Au5FBr4 (I4/mmm)

Au5FBr4 was derived from Ag5FBr4 (I4/mmm; itself a randomly generated crystal) by replacing Ag by Au.

PBEsol: plane-wave DFT (Quantum ESPRESSO), gave the structure
SevenNet-0: machine-learned potential, relaxed for itself

Computing times, on virtual CPUs of a shared server
Method | k-points | One run
PBEsol (Quantum ESPRESSO) | 6×6×6 | 2.9 min on 8 CPUs
r2SCAN+D3(BJ) (GPAW) | 6×6×6 | not given
SevenNet-0 | n/a | under 1 s on 1 CPU
One run is the wall time to compute the 10-atom cell from scratch, at fixed geometry with those k-points, plus any analysis of its bands, orbitals and charges, which differs between methods.

A machine-learned potential finds that this structure, once disturbed, distorts and gains at least 250 meV per atom. The density of states is a broadened average over interpolated bands, and can be 20% or more from the value at the Fermi level itself. The formation energy's elemental references include the Br2 molecule.

Property | Method and value
Formation energy (eV/atom) | PBEsol gives 0.077, SevenNet-0 gives −0.056
Volume per atom (Å³) | PBEsol gives 22.21, SevenNet-0 gives 25.59
Density of states at E_F (states/eV per atom) | PBEsol gives 0.35

It has no band gap in PBEsol, and the states at the Fermi level are mainly Br p and Au d.

At 0 K, SevenNet-0 finds it unstable, with imaginary vibration at the zone centre (down to 47i cm⁻¹). In PBEsol it is unstable against its elements.

The crystal is tetragonal, I4/mmm (No. 139), with a = 9.014 Å, c = 5.466 Å. Its sites are F 2b (0, 0, 1/2); Br 8i (0, 0.291, 0); Au 2a (0, 0, 0), 8j (0.234, 1/2, 0).